Relaxed point defects in AlGeCo2 (Fm-3m)

Each is one defect in a periodic cell, named by the atoms that it adds and removes. Nearby atoms may have rearranged, and its site needn't be the most stable one. Unless it was free, the lattice is the bulk crystal's, which may come from another functional.

One Co vacancy (Al16Co31Ge16, net moment 19 μB), relaxed in r2SCAN:
63
Lattice="-5.6872 5.6872 -5.6872 5.6872 5.6872 -5.6872 5.6872 -5.6872 -5.6872" pbc="T T T"
Co 4.288 4.288 -15.639
Ge 2.849 2.849 -14.221
Al 5.678 2.839 -14.209
Al 2.839 5.678 -14.209
Co 4.243 1.421 -12.773
Co 1.421 4.243 -12.773
Co 4.258 4.258 -12.789
Ge 5.691 2.849 -11.38
Ge 2.849 5.691 -11.38
Al 5.678 5.678 -11.37
Ge 2.815 0.028 -11.346
Al 0.054 0.054 -11.32
Ge 0.028 2.815 -11.346
Al 2.789 2.789 -11.32
Co 4.243 -1.399 -9.953
Co 4.304 1.422 -9.953
Co 7.109 1.422 -9.953
Co 9.914 1.422 -9.953
Co -1.399 4.243 -9.953
Co 4.243 4.243 -9.952
Co 1.422 4.304 -9.953
Co 1.422 7.109 -9.953
Co 1.422 9.914 -9.953
Ge 0.028 0.028 -8.559
Al 2.789 0.054 -8.585
Al 0.054 2.789 -8.585
Ge 2.815 2.815 -8.559
Ge 2.849 -2.847 -8.525
Al 5.678 -2.835 -8.535
Ge 5.691 -0.006 -8.525
Ge -2.847 2.849 -8.525
Al 5.691 2.852 -8.522
Al -2.835 5.678 -8.535
Ge -0.006 5.691 -8.525
Al 2.852 5.691 -8.522
Ge 5.681 5.681 -8.534
Co 4.288 -4.265 -7.086
Co 1.421 -1.399 -7.132
Co 4.258 -1.414 -7.116
Co -1.399 1.421 -7.132
Co 1.422 1.422 -7.07
Co 4.243 1.423 -7.132
Co 7.109 1.422 -7.109
Co 1.423 4.243 -7.132
Co -4.265 4.288 -7.086
Co -1.414 4.258 -7.116
Co 4.273 4.273 -7.101
Co 1.422 7.109 -7.109
Al 2.839 -2.835 -5.696
Ge 2.849 -0.006 -5.684
Al 5.678 0.004 -5.696
Al -2.835 2.839 -5.696
Ge -0.006 2.849 -5.684
Ge 5.681 2.84 -5.693
Al 2.852 2.852 -5.683
Al 0.004 5.678 -5.696
Ge 2.84 5.681 -5.693
Co 1.422 -1.422 -4.265
Co -1.422 1.422 -4.265
Co 1.422 1.422 -4.265
Co 4.265 1.422 -4.265
Co 1.422 4.265 -4.265
Co 1.422 1.422 -1.461
